Relaxed structures from a DFT study of C on Cl's site in free-standing monolayer BiOCl

They can include metastable forms and reference structures, such as a clean host or a free molecule. Learned potentials proposed many of the starting structures, and made any amorphous part.

A slab (Bi50CCl49O50, net moment 1 μB), relaxed in HSE06:
150
Lattice="19.2772 0 0 0 19.2772 0 0 0 21" pbc="T T F"
Cl 19.229 3.905 7.538
Cl 0.011 0.034 7.682
Cl 15.407 0.001 7.71
Cl 3.815 3.839 7.681
Cl 11.506 3.841 7.743
Cl 15.355 3.883 7.68
Cl 3.856 7.724 7.709
Cl 7.671 7.666 7.747
Cl 11.52 7.698 7.732
Cl 15.388 7.744 7.695
Cl 19.249 7.777 7.679
Cl 0.015 11.625 7.742
Cl 11.569 11.562 7.74
Cl 15.432 11.611 7.732
Cl 15.463 15.459 7.748
Cl 11.534 0 7.768
Cl 7.653 3.777 7.791
Cl 3.857 11.597 7.767
Cl 7.689 11.559 7.751
Cl 7.704 15.43 7.829
Cl 11.572 15.445 7.752
Cl 0.076 15.475 7.789
Cl 3.881 15.473 7.842
Cl 3.954 19.176 7.769
Cl 7.657 19.254 7.843
Bi 1.713 2.15 8.783
Bi 17.239 1.951 9.042
Bi 1.903 5.898 9.041
Bi 13.441 1.94 9.125
Bi 5.759 5.738 9.129
Bi 9.605 5.761 9.144
Bi 13.444 5.798 9.114
Bi 17.266 5.868 9.064
Bi 5.773 9.626 9.133
Bi 9.632 9.629 9.138
Bi 1.915 9.695 9.124
Bi 13.479 9.654 9.125
Bi 17.335 9.691 9.114
Bi 13.506 13.503 9.138
Bi 17.372 13.53 9.143
Bi 13.51 17.36 9.134
Bi 17.401 17.377 9.131
Bi 5.772 1.781 9.238
Bi 9.612 1.917 9.181
Bi 1.938 13.521 9.18
Bi 5.828 13.476 9.202
Bi 9.649 13.484 9.164
Bi 9.657 17.306 9.202
Bi 2.074 17.359 9.235
Bi 5.797 17.335 9.315
O 19.224 2.023 10.208
O 1.833 3.913 10.206
O 1.963 0.259 10.318
O 3.583 1.89 10.325
O 17.305 3.906 10.298
O 15.392 5.815 10.344
O 19.228 5.831 10.297
O 17.318 7.742 10.344
O 13.497 0.016 10.39
O 17.355 0.06 10.35
O 11.556 1.933 10.411
O 15.404 1.955 10.35
O 5.68 3.782 10.41
O 9.603 3.845 10.426
O 13.467 3.872 10.373
O 7.653 5.736 10.401
O 3.796 5.779 10.351
O 11.536 5.781 10.386
O 1.901 7.731 10.35
O 5.754 7.687 10.379
O 9.603 7.69 10.395
O 13.474 7.72 10.377
O 3.84 9.637 10.39
O 7.697 9.616 10.397
O 11.558 9.624 10.385
O 15.412 9.659 10.376
O 19.261 9.667 10.372
O 5.776 11.542 10.423
O 9.656 11.54 10.407
O 1.923 11.576 10.411
O 13.508 11.574 10.385
O 17.351 11.596 10.386
O 7.736 13.427 10.413
O 0.011 13.528 10.425
O 11.592 13.477 10.407
O 15.442 13.529 10.395
O 9.705 15.398 10.413
O 13.517 15.436 10.397
O 17.395 15.478 10.401
O 0.074 17.447 10.409
O 11.591 17.358 10.423
O 15.447 17.379 10.38
O 7.699 1.891 10.471
O 3.863 13.489 10.465
O 1.965 15.43 10.47
O 5.812 15.38 10.54
O 7.752 17.322 10.54
O 9.643 19.271 10.466
O 3.89 17.318 10.616
O 5.812 19.242 10.617
C 2.825 1.02 11.144
Bi 19.202 3.934 11.478
Bi 15.437 0.023 11.632
Bi 0.004 0.139 11.554
Bi 3.725 3.866 11.555
Bi 15.39 3.889 11.606
Bi 3.833 7.702 11.632
Bi 7.683 7.702 11.64
Bi 11.545 7.713 11.643
Bi 15.392 7.742 11.624
Bi 19.244 7.746 11.606
Bi 15.42 11.59 11.643
Bi 15.434 15.453 11.64
Bi 7.66 3.849 11.668
Bi 11.543 3.863 11.66
Bi 3.862 11.519 11.678
Bi 7.723 11.54 11.665
Bi 11.571 11.563 11.656
Bi 19.27 11.593 11.66
Bi 11.594 15.41 11.665
Bi 0.008 15.476 11.667
Bi 11.616 19.271 11.679
Bi 3.88 15.306 11.753
Bi 7.743 15.39 11.783
Bi 7.826 19.253 11.754
Bi 4.174 18.956 12.271
Cl 13.519 1.958 13.041
Cl 17.369 1.982 12.997
Cl 5.641 5.711 13.014
Cl 1.873 5.765 12.998
Cl 9.589 5.76 13.05
Cl 13.495 5.788 13.031
Cl 17.359 5.774 12.985
Cl 1.898 9.613 13.042
Cl 13.506 9.624 13.041
Cl 17.345 9.636 13.031
Cl 17.37 13.539 13.049
Cl 17.417 17.485 13.012
Cl 5.614 1.976 13.125
Cl 9.642 1.955 13.1
Cl 5.747 9.58 13.056
Cl 9.633 9.588 13.053
Cl 5.813 13.382 13.103
Cl 9.711 13.422 13.089
Cl 1.902 13.487 13.1
Cl 13.542 13.497 13.053
Cl 9.75 17.321 13.103
Cl 13.551 17.386 13.056
Cl 1.876 17.508 13.125
Cl 6.222 16.911 13.462

A slab (Bi50CCl49O50, net moment 1 μB), relaxed in HSE06:
150
Lattice="19.2772 0 0 0 19.2772 0 0 0 21" pbc="T T F"
Cl 0.041 19.176 7.544
Cl 19.12 3.726 7.644
Cl 3.993 3.908 7.743
Cl 0.019 15.39 7.733
Cl 3.863 15.387 7.729
Cl 7.725 15.389 7.738
Cl 11.561 15.392 7.742
Cl 15.42 15.41 7.728
Cl 3.942 19.223 7.702
Cl 11.57 0.019 7.767
Cl 7.738 3.924 7.786
Cl 11.585 3.87 7.812
Cl 15.41 3.919 7.821
Cl 3.772 7.629 7.839
Cl 7.692 7.696 7.811
Cl 11.578 7.691 7.779
Cl 15.459 7.687 7.832
Cl 0.025 11.532 7.781
Cl 3.84 11.513 7.785
Cl 7.68 11.522 7.771
Cl 11.563 11.548 7.759
Cl 15.454 11.549 7.756
Cl 7.764 19.248 7.77
Cl 15.365 19.252 7.756
Cl 0.028 7.657 7.856
Bi 1.738 1.71 8.863
Bi 13.482 13.484 9.146
Bi 17.349 13.482 9.141
Bi 1.973 17.281 9.087
Bi 5.839 17.33 9.115
Bi 9.644 17.343 9.148
Bi 13.475 17.345 9.14
Bi 17.292 17.323 9.108
Bi 9.633 1.915 9.186
Bi 13.487 1.92 9.189
Bi 5.741 1.995 9.187
Bi 17.342 2.009 9.161
Bi 5.791 5.736 9.217
Bi 1.965 5.849 9.234
Bi 9.646 5.793 9.193
Bi 13.505 5.795 9.209
Bi 1.926 9.648 9.223
Bi 5.798 9.628 9.216
Bi 9.639 9.627 9.182
Bi 13.494 9.631 9.179
Bi 17.327 9.633 9.201
Bi 1.936 13.471 9.15
Bi 5.791 13.474 9.162
Bi 9.643 13.481 9.153
Bi 17.373 5.753 9.305
O 1.794 3.657 9.992
O 19.258 1.665 10.147
O 0.011 17.37 10.33
O 2.008 19.275 10.301
O 11.572 1.932 10.442
O 5.881 3.877 10.428
O 9.665 7.723 10.443
O 13.471 7.718 10.434
O 7.7 9.637 10.435
O 11.573 9.653 10.432
O 15.422 9.678 10.424
O 1.934 11.574 10.442
O 5.775 11.555 10.436
O 9.632 11.555 10.429
O 13.492 11.575 10.42
O 17.361 11.581 10.425
O 0.006 13.5 10.405
O 3.861 13.488 10.414
O 7.71 13.474 10.414
O 11.562 13.479 10.402
O 15.429 13.496 10.393
O 1.938 15.422 10.381
O 5.799 15.404 10.397
O 9.643 15.397 10.403
O 13.482 15.397 10.401
O 17.352 15.432 10.379
O 3.883 17.326 10.368
O 7.735 17.322 10.395
O 11.565 17.332 10.419
O 15.394 17.315 10.383
O 5.796 19.223 10.401
O 17.29 19.21 10.404
O 9.663 19.268 10.415
O 13.482 19.259 10.412
O 7.721 1.909 10.461
O 15.391 1.925 10.481
O 3.995 1.976 10.516
O 17.363 3.818 10.515
O 9.631 3.85 10.459
O 13.511 3.858 10.479
O 7.741 5.804 10.477
O 11.568 5.77 10.462
O 15.443 5.784 10.512
O 1.928 7.706 10.515
O 5.75 7.695 10.501
O 17.352 7.733 10.512
O 3.851 9.624 10.491
O 0.005 9.655 10.473
O 3.795 5.674 10.559
O 19.272 5.782 10.649
C 1.811 3.542 11.318
Bi 19.227 19.243 11.515
Bi 0.006 15.442 11.643
Bi 15.413 15.41 11.65
Bi 3.917 19.247 11.559
Bi 7.756 3.843 11.708
Bi 15.393 3.808 11.725
Bi 11.574 3.856 11.714
Bi 7.719 7.687 11.742
Bi 11.572 7.717 11.698
Bi 3.862 11.585 11.706
Bi 7.728 11.563 11.688
Bi 11.57 11.563 11.686
Bi 15.412 11.575 11.673
Bi 19.265 11.619 11.698
Bi 3.874 15.424 11.662
Bi 7.72 15.412 11.661
Bi 11.567 15.407 11.667
Bi 15.421 19.245 11.679
Bi 7.718 19.271 11.692
Bi 11.566 19.257 11.68
Bi 3.893 7.735 11.756
Bi 15.422 7.712 11.762
Bi 19.262 7.82 11.781
Bi 3.973 3.801 11.91
Bi 19.143 4.192 12.204
Cl 1.932 17.329 13.031
Cl 17.37 17.33 13.036
Cl 17.365 1.778 13.098
Cl 9.65 1.887 13.097
Cl 13.49 1.916 13.113
Cl 9.653 5.798 13.114
Cl 13.463 5.8 13.108
Cl 1.932 9.68 13.135
Cl 5.755 9.651 13.113
Cl 9.646 9.671 13.101
Cl 13.479 9.696 13.102
Cl 17.336 9.733 13.111
Cl 1.918 13.536 13.069
Cl 5.773 13.503 13.079
Cl 9.631 13.488 13.077
Cl 13.498 13.507 13.073
Cl 17.381 13.538 13.062
Cl 5.777 17.312 13.05
Cl 9.651 17.325 13.074
Cl 13.492 17.312 13.071
Cl 5.903 1.727 13.206
Cl 5.928 5.963 13.215
Cl 17.081 6.169 13.377
Cl 1.721 5.838 13.456

A slab (Bi50CCl49O50, charge -1, net moment 2 μB), relaxed in HSE06:
150
Lattice="19.2772 0 0 0 19.2772 0 0 0 21" pbc="T T F"
Cl 0.012 0.011 7.829
Cl 7.764 0.032 7.793
Cl 11.564 0 7.835
Cl 3.834 3.834 7.827
Cl 15.37 3.823 7.793
Cl 7.731 3.875 7.83
Cl 11.57 3.855 7.835
Cl 19.263 3.865 7.821
Cl 3.875 7.731 7.83
Cl 7.706 7.706 7.826
Cl 11.563 7.713 7.821
Cl 15.393 7.744 7.83
Cl 0.032 7.764 7.793
Cl 0 11.564 7.836
Cl 3.856 11.57 7.835
Cl 7.713 11.562 7.821
Cl 11.568 11.567 7.818
Cl 15.422 11.57 7.822
Cl 3.823 15.37 7.793
Cl 7.745 15.393 7.83
Cl 11.57 15.422 7.822
Cl 15.427 15.426 7.826
Cl 19.256 15.401 7.83
Cl 3.865 19.263 7.821
Cl 15.401 19.255 7.83
Bi 1.932 1.932 9.211
Bi 9.635 1.919 9.244
Bi 13.502 1.941 9.244
Bi 5.79 5.79 9.222
Bi 9.654 5.784 9.232
Bi 13.512 5.79 9.246
Bi 1.919 9.635 9.244
Bi 9.648 9.648 9.235
Bi 13.504 9.631 9.233
Bi 17.344 9.624 9.245
Bi 5.784 9.654 9.232
Bi 1.941 13.502 9.244
Bi 5.79 13.512 9.245
Bi 9.632 13.504 9.233
Bi 13.488 13.487 9.238
Bi 17.355 13.482 9.234
Bi 9.624 17.343 9.245
Bi 17.347 17.347 9.222
Bi 13.482 17.355 9.234
Bi 5.804 1.882 9.252
Bi 17.336 1.982 9.251
Bi 17.399 5.742 9.282
Bi 1.882 5.804 9.252
Bi 1.982 17.336 9.251
Bi 5.742 17.399 9.282
O 5.88 0.006 10.442
O 17.254 3.855 10.441
O 0.006 5.88 10.442
O 3.856 17.254 10.441
O 9.622 0.003 10.496
O 3.865 1.943 10.487
O 11.567 1.929 10.505
O 15.414 1.901 10.508
O 19.272 1.916 10.488
O 7.721 1.957 10.508
O 1.943 3.865 10.487
O 5.794 3.867 10.494
O 9.65 3.871 10.503
O 13.511 3.856 10.495
O 3.867 5.794 10.494
O 7.715 5.786 10.487
O 11.577 5.787 10.495
O 15.406 5.807 10.52
O 1.957 7.721 10.508
O 5.787 7.715 10.487
O 9.64 7.713 10.49
O 13.484 7.722 10.493
O 17.331 7.727 10.52
O 0.003 9.622 10.496
O 7.713 9.64 10.49
O 11.563 9.642 10.491
O 3.871 9.65 10.503
O 15.413 9.651 10.492
O 1.929 11.567 10.505
O 5.787 11.576 10.495
O 9.643 11.563 10.491
O 13.492 11.571 10.492
O 17.349 11.557 10.496
O 3.856 13.511 10.495
O 7.722 13.483 10.493
O 11.571 13.492 10.492
O 15.421 13.494 10.491
O 19.264 13.484 10.504
O 1.901 15.413 10.508
O 5.807 15.406 10.52
O 9.651 15.413 10.492
O 13.494 15.421 10.491
O 17.349 15.419 10.488
O 7.727 17.331 10.52
O 11.557 17.349 10.496
O 15.419 17.348 10.488
O 19.268 17.342 10.496
O 1.916 19.272 10.488
O 13.484 19.264 10.503
O 17.342 19.268 10.496
Bi 3.922 3.922 11.724
Bi 7.749 3.872 11.743
Bi 15.479 3.882 11.742
Bi 3.872 7.749 11.743
Bi 7.724 7.724 11.738
Bi 11.576 7.713 11.748
Bi 19.256 7.659 11.741
Bi 7.714 11.576 11.748
Bi 11.567 11.567 11.747
Bi 15.422 11.559 11.749
Bi 11.559 15.422 11.748
Bi 15.413 15.413 11.739
Bi 19.266 15.39 11.744
Bi 3.882 15.479 11.742
Bi 19.216 19.216 11.723
Bi 7.659 19.256 11.741
Bi 15.39 19.266 11.744
Bi 11.544 0.004 11.758
Bi 11.59 3.855 11.756
Bi 15.427 7.706 11.778
Bi 0.005 11.544 11.758
Bi 3.855 11.589 11.756
Bi 7.706 15.427 11.778
Bi 3.537 0.325 12.01
Bi 0.325 3.537 12.01
C 1.932 1.932 12.692
Cl 5.71 1.943 13.207
Cl 13.476 1.898 13.169
Cl 17.417 1.913 13.206
Cl 9.66 1.961 13.169
Cl 1.943 5.71 13.207
Cl 5.775 5.775 13.171
Cl 9.636 5.788 13.163
Cl 13.469 5.808 13.173
Cl 17.27 5.86 13.169
Cl 5.788 9.636 13.163
Cl 9.631 9.631 13.163
Cl 1.961 9.66 13.169
Cl 13.473 9.659 13.17
Cl 17.33 9.665 13.172
Cl 1.898 13.476 13.169
Cl 5.808 13.469 13.173
Cl 9.659 13.473 13.17
Cl 13.5 13.5 13.163
Cl 17.344 13.495 13.164
Cl 5.86 17.269 13.169
Cl 9.665 17.33 13.172
Cl 13.495 17.344 13.163
Cl 1.913 17.417 13.206
Cl 17.355 17.355 13.173

A slab (Bi50CCl49O50, charge -1), relaxed in HSE06:
150
Lattice="19.2772 0 0 0 19.2772 0 0 0 21" pbc="T T F"
Cl 3.671 7.704 7.49
Cl 0.106 19.255 7.491
Cl 11.583 0.01 7.606
Cl 19.173 3.718 7.57
Cl 7.787 3.846 7.616
Cl 3.973 3.961 7.59
Cl 7.755 7.743 7.621
Cl 11.588 7.699 7.606
Cl 19.246 7.717 7.647
Cl 3.828 11.54 7.614
Cl 7.685 11.539 7.59
Cl 0.014 11.57 7.602
Cl 11.581 11.574 7.576
Cl 15.442 11.581 7.578
Cl 0.029 15.42 7.597
Cl 3.846 15.39 7.594
Cl 7.707 15.386 7.579
Cl 11.575 15.404 7.573
Cl 15.451 15.441 7.577
Cl 3.886 19.215 7.619
Cl 7.74 19.236 7.644
Cl 15.401 19.262 7.619
Cl 11.587 3.856 7.653
Cl 15.413 3.884 7.658
Cl 15.43 7.707 7.653
Bi 1.793 1.709 8.871
Bi 2.05 5.958 8.935
Bi 13.492 1.922 9.044
Bi 9.627 5.783 9.049
Bi 5.828 9.633 9.045
Bi 9.648 9.621 9.011
Bi 13.488 9.642 9.012
Bi 1.902 9.676 9.039
Bi 17.307 9.652 9.029
Bi 1.936 13.48 9.014
Bi 5.796 13.478 9.012
Bi 9.655 13.484 8.997
Bi 13.488 13.498 8.991
Bi 17.349 13.499 9.004
Bi 1.978 17.276 9.005
Bi 5.853 17.341 9.016
Bi 17.308 17.34 9.015
Bi 9.651 17.352 9.007
Bi 13.487 17.358 9.002
Bi 9.607 1.931 9.054
Bi 17.375 2.017 9.069
Bi 5.758 5.699 9.071
Bi 13.497 5.793 9.052
Bi 5.727 2.011 9.198
Bi 17.371 5.76 9.161
O 1.93 3.763 9.929
O 0.023 1.739 10.141
O 3.835 5.983 10.13
O 11.575 13.491 10.24
O 15.429 13.514 10.247
O 11.578 1.936 10.299
O 15.388 1.917 10.345
O 9.623 3.847 10.315
O 5.935 3.9 10.275
O 13.511 3.863 10.322
O 7.769 5.824 10.347
O 11.563 5.773 10.304
O 1.849 7.726 10.305
O 5.819 7.745 10.341
O 9.675 7.738 10.275
O 13.467 7.723 10.269
O 17.325 7.774 10.336
O 3.844 9.593 10.287
O 7.727 9.662 10.259
O 11.583 9.665 10.272
O 15.401 9.691 10.263
O 19.252 9.691 10.291
O 5.778 11.538 10.27
O 1.932 11.572 10.287
O 9.65 11.572 10.267
O 13.494 11.592 10.253
O 17.34 11.596 10.27
O 0 13.501 10.265
O 3.865 13.476 10.272
O 7.714 13.467 10.252
O 1.935 15.403 10.274
O 5.802 15.387 10.271
O 9.656 15.387 10.255
O 13.496 15.412 10.256
O 17.36 15.437 10.255
O 3.88 17.287 10.267
O 7.751 17.284 10.254
O 11.573 17.324 10.267
O 15.413 17.326 10.252
O 0.013 17.368 10.256
O 2 19.241 10.266
O 5.821 19.183 10.339
O 17.323 19.232 10.309
O 9.682 19.257 10.267
O 13.484 19.259 10.267
O 7.712 1.886 10.354
O 17.307 3.83 10.35
O 15.433 5.803 10.355
O 19.172 5.816 10.531
O 3.993 1.884 10.556
C 1.859 3.732 11.208
Bi 3.909 7.673 11.504
Bi 11.564 7.719 11.537
Bi 3.863 11.533 11.544
Bi 7.739 11.559 11.526
Bi 11.571 11.571 11.522
Bi 15.406 11.588 11.517
Bi 19.258 11.613 11.547
Bi 0.002 15.434 11.528
Bi 3.888 15.366 11.539
Bi 7.739 15.401 11.515
Bi 11.573 15.415 11.517
Bi 15.406 15.419 11.516
Bi 3.914 19.146 11.538
Bi 11.566 19.27 11.532
Bi 19.237 19.255 11.462
Bi 15.379 3.824 11.573
Bi 7.679 3.896 11.584
Bi 11.544 3.853 11.559
Bi 7.715 7.697 11.589
Bi 15.398 7.732 11.59
Bi 19.236 7.84 11.589
Bi 7.738 19.269 11.591
Bi 15.421 19.271 11.559
Bi 19.127 4.264 12.079
Bi 3.488 3.085 12.417
Cl 1.929 13.496 12.943
Cl 5.77 13.461 12.942
Cl 9.647 13.476 12.942
Cl 13.508 13.513 12.941
Cl 17.367 13.529 12.94
Cl 13.5 17.302 12.946
Cl 17.366 17.32 12.938
Cl 17.288 1.757 13.01
Cl 9.724 1.864 12.963
Cl 13.492 1.91 12.98
Cl 9.685 5.819 12.986
Cl 13.457 5.822 12.962
Cl 5.927 5.921 12.982
Cl 1.909 9.709 12.968
Cl 5.781 9.67 12.958
Cl 9.67 9.699 12.956
Cl 13.478 9.7 12.959
Cl 17.31 9.754 12.968
Cl 5.824 17.241 12.97
Cl 1.927 17.287 12.965
Cl 9.687 17.281 12.954
Cl 6.149 1.652 13.169
Cl 17.054 6.151 13.221
Cl 1.462 5.832 13.51

A slab (Bi50CCl49O50, charge -2, net moment 1 μB), relaxed in HSE06:
150
Lattice="19.2772 0 0 0 19.2772 0 0 0 21" pbc="T T F"
Cl 0.012 0.011 7.791
Cl 3.882 0.021 7.797
Cl 7.771 0.043 7.762
Cl 11.555 0.009 7.809
Cl 15.34 0.005 7.764
Cl 3.847 3.846 7.799
Cl 0.021 3.882 7.797
Cl 7.739 3.88 7.798
Cl 11.563 3.865 7.809
Cl 15.348 3.854 7.767
Cl 3.881 7.738 7.797
Cl 7.709 7.709 7.794
Cl 11.559 7.711 7.786
Cl 15.393 7.738 7.802
Cl 0.043 7.771 7.762
Cl 0.009 11.555 7.809
Cl 3.865 11.563 7.809
Cl 7.711 11.559 7.786
Cl 11.554 11.554 7.778
Cl 15.419 11.556 7.784
Cl 0.005 15.339 7.764
Cl 3.854 15.349 7.767
Cl 7.739 15.392 7.802
Cl 11.556 15.418 7.784
Cl 15.39 15.389 7.793
Bi 1.923 1.923 9.202
Bi 5.808 1.88 9.234
Bi 9.639 1.919 9.234
Bi 13.509 1.927 9.231
Bi 1.879 5.809 9.234
Bi 5.782 5.783 9.216
Bi 9.654 5.782 9.22
Bi 13.511 5.789 9.229
Bi 1.919 9.64 9.234
Bi 9.644 9.644 9.218
Bi 13.501 9.631 9.216
Bi 17.345 9.626 9.23
Bi 5.782 9.655 9.22
Bi 1.927 13.509 9.231
Bi 5.789 13.511 9.229
Bi 9.631 13.501 9.216
Bi 13.49 13.49 9.213
Bi 17.342 13.497 9.216
Bi 9.626 17.346 9.23
Bi 13.497 17.343 9.216
Bi 17.398 17.398 9.248
Bi 17.325 1.936 9.263
Bi 17.398 5.715 9.276
Bi 1.936 17.325 9.263
Bi 5.715 17.398 9.276
O 5.892 0.01 10.422
O 17.243 0.001 10.421
O 17.248 3.851 10.435
O 0.01 5.892 10.422
O 0.001 17.243 10.421
O 3.851 17.248 10.435
O 9.625 0.001 10.48
O 11.569 1.929 10.493
O 15.398 1.926 10.505
O 19.262 1.923 10.478
O 3.875 1.952 10.468
O 7.725 1.961 10.495
O 1.952 3.875 10.468
O 5.799 3.87 10.481
O 9.65 3.874 10.488
O 13.507 3.869 10.487
O 3.87 5.799 10.481
O 7.717 5.788 10.474
O 11.573 5.792 10.48
O 15.406 5.808 10.507
O 1.961 7.725 10.495
O 5.788 7.717 10.474
O 9.638 7.714 10.474
O 13.483 7.725 10.477
O 17.328 7.728 10.508
O 0.001 9.625 10.48
O 3.874 9.65 10.488
O 7.714 9.638 10.474
O 11.558 9.638 10.47
O 15.414 9.65 10.47
O 1.929 11.569 10.493
O 5.792 11.573 10.479
O 9.638 11.558 10.47
O 13.482 11.561 10.472
O 17.348 11.559 10.476
O 3.869 13.507 10.487
O 7.725 13.483 10.477
O 11.561 13.482 10.472
O 15.408 13.474 10.463
O 19.262 13.493 10.479
O 1.926 15.398 10.505
O 5.808 15.405 10.507
O 9.65 15.414 10.47
O 13.474 15.408 10.463
O 17.321 15.4 10.485
O 7.728 17.328 10.507
O 11.559 17.349 10.476
O 15.4 17.321 10.485
O 1.923 19.262 10.478
O 13.494 19.262 10.479
Bi 11.569 -0.001 11.737
Bi 3.907 3.908 11.718
Bi 7.747 3.872 11.726
Bi 11.596 3.852 11.747
Bi 15.47 3.882 11.721
Bi 3.872 7.747 11.726
Bi 7.721 7.722 11.725
Bi 11.575 7.713 11.729
Bi 19.248 7.666 11.722
Bi -0.001 11.569 11.737
Bi 3.852 11.596 11.747
Bi 7.713 11.575 11.729
Bi 11.567 11.567 11.725
Bi 15.42 11.565 11.725
Bi 11.565 15.42 11.725
Bi 15.417 15.417 11.738
Bi 19.242 15.443 11.711
Bi 3.882 15.47 11.721
Bi 7.666 19.248 11.721
Bi 15.443 19.242 11.711
Bi 15.43 7.712 11.76
Bi 7.712 15.43 11.76
Bi 0.166 0.167 11.951
Bi 3.534 0.391 12.031
Bi 0.39 3.535 12.031
C 1.777 1.777 12.62
Cl 13.442 1.922 13.173
Cl 17.433 1.887 13.238
Cl 5.716 1.969 13.228
Cl 9.657 1.963 13.168
Cl 1.969 5.715 13.228
Cl 5.793 5.793 13.173
Cl 9.636 5.795 13.165
Cl 13.459 5.815 13.174
Cl 17.274 5.884 13.177
Cl 5.795 9.636 13.165
Cl 9.629 9.629 13.164
Cl 1.963 9.657 13.168
Cl 13.468 9.653 13.168
Cl 17.328 9.662 13.168
Cl 1.922 13.441 13.173
Cl 5.814 13.459 13.174
Cl 9.653 13.468 13.168
Cl 13.472 13.472 13.164
Cl 17.322 13.458 13.16
Cl 17.244 17.243 13.19
Cl 5.885 17.274 13.177
Cl 9.663 17.328 13.168
Cl 13.459 17.322 13.16
Cl 1.887 17.434 13.238

A slab (Bi50CCl49O50, charge +2, net moment 1 μB), relaxed in rev-vdW-DF2:
150
Lattice="19.3842 0 0 0 19.3842 0 0 0 21" pbc="T T F"
Cl 3.949 19.312 7.572
Cl 0.03 0.015 7.746
Cl 3.86 3.845 7.746
Cl 7.756 3.885 7.745
Cl 7.736 11.584 7.746
Cl 11.632 11.629 7.747
Cl 3.891 15.456 7.712
Cl 7.782 15.478 7.713
Cl 11.675 15.524 7.746
Cl 19.377 15.504 7.745
Cl 7.804 19.369 7.711
Cl 11.687 0.019 7.757
Cl 15.626 0.132 7.816
Cl 11.665 3.873 7.781
Cl 3.74 7.631 7.816
Cl 7.699 7.708 7.76
Cl 11.629 7.736 7.764
Cl 15.534 7.726 7.846
Cl 0.004 11.594 7.781
Cl 3.857 11.572 7.757
Cl 15.524 11.631 7.764
Cl 15.552 15.559 7.76
Cl 15.59 3.859 7.858
Cl 19.316 3.942 7.87
Cl 0.015 7.67 7.858
Bi 2.18 1.697 8.775
Bi 5.917 1.916 9.063
Bi 9.735 1.921 9.116
Bi 5.802 5.813 9.124
Bi 9.692 5.814 9.122
Bi 5.81 9.682 9.143
Bi 9.692 9.693 9.121
Bi 13.554 9.708 9.135
Bi 1.955 13.527 9.116
Bi 5.834 13.528 9.107
Bi 9.704 13.558 9.115
Bi 13.569 13.571 9.121
Bi 17.447 13.572 9.122
Bi 1.961 17.345 9.063
Bi 5.899 17.364 9.063
Bi 9.735 17.427 9.107
Bi 13.581 17.453 9.143
Bi 17.448 17.462 9.123
Bi 13.559 1.949 9.171
Bi 17.379 2.056 9.24
Bi 1.826 5.884 9.241
Bi 13.562 5.859 9.187
Bi 1.929 9.704 9.171
Bi 17.404 9.701 9.187
Bi 17.46 5.804 9.35
O 3.927 1.865 10.278
O 3.925 17.399 10.332
O 2.011 19.334 10.279
O 5.863 19.336 10.332
O 13.587 0.002 10.447
O 7.778 1.92 10.389
O 11.634 1.933 10.436
O 0.301 1.994 10.378
O 1.882 3.572 10.377
O 5.839 3.844 10.4
O 9.701 3.868 10.407
O 7.745 5.798 10.406
O 11.614 5.817 10.438
O 5.776 7.71 10.428
O 9.674 7.75 10.412
O 13.521 7.78 10.43
O 3.874 9.673 10.447
O 7.736 9.664 10.411
O 11.612 9.707 10.413
O 15.481 9.741 10.43
O 1.944 11.628 10.436
O 5.82 11.606 10.406
O 9.682 11.622 10.401
O 13.554 11.649 10.413
O 17.444 11.648 10.438
O 3.894 13.546 10.395
O 7.765 13.55 10.396
O 0.009 13.56 10.407
O 11.639 13.579 10.401
O 15.511 13.587 10.412
O 1.957 15.483 10.389
O 5.846 15.476 10.375
O 9.711 15.496 10.396
O 13.597 15.525 10.411
O 17.463 15.517 10.407
O 0.033 17.422 10.4
O 7.785 17.415 10.375
O 11.655 17.441 10.406
O 15.551 17.485 10.428
O 9.715 19.367 10.395
O 17.531 0.055 10.46
O 15.491 1.961 10.503
O 13.556 3.884 10.473
O 3.82 5.729 10.46
O 1.915 7.77 10.503
O 19.377 9.706 10.473
O 15.461 5.84 10.553
O 17.422 7.801 10.553
O 17.402 3.902 10.689
O 19.358 5.859 10.69
C 0.86 3.015 11.007
Bi 3.959 19.303 11.539
Bi 15.507 0 11.73
Bi 4.028 3.838 11.672
Bi 7.805 3.856 11.693
Bi 11.599 3.889 11.727
Bi 7.761 7.742 11.685
Bi 3.879 7.757 11.73
Bi 11.606 7.77 11.712
Bi 3.887 11.622 11.716
Bi 7.762 11.62 11.694
Bi 11.627 11.635 11.697
Bi 15.492 11.657 11.712
Bi 19.373 11.664 11.727
Bi 0.02 15.458 11.693
Bi 3.916 15.471 11.664
Bi 7.781 15.481 11.68
Bi 11.642 15.5 11.694
Bi 15.52 15.502 11.685
Bi 0.039 19.233 11.672
Bi 7.791 19.346 11.664
Bi 11.64 19.374 11.716
Bi 15.382 3.91 11.81
Bi 15.449 7.813 11.791
Bi 19.353 7.881 11.81
Bi 19.035 4.228 12.454
Cl 5.8 1.914 13.043
Cl 5.813 17.447 13.022
Cl 1.962 17.461 13.043
Cl 9.672 1.918 13.073
Cl 13.542 1.898 13.126
Cl 5.732 5.657 13.078
Cl 9.648 5.793 13.085
Cl 13.458 5.85 13.131
Cl 1.978 9.718 13.126
Cl 5.796 9.654 13.078
Cl 9.652 9.686 13.07
Cl 13.507 9.753 13.104
Cl 17.41 9.802 13.132
Cl 1.96 13.588 13.073
Cl 5.821 13.569 13.059
Cl 9.686 13.574 13.063
Cl 13.574 13.608 13.07
Cl 17.469 13.612 13.085
Cl 9.691 17.439 13.059
Cl 13.605 17.463 13.078
Cl 17.603 17.526 13.078
Cl 17.576 1.897 13.177
Cl 1.977 5.682 13.177
Cl 17.072 6.188 13.428
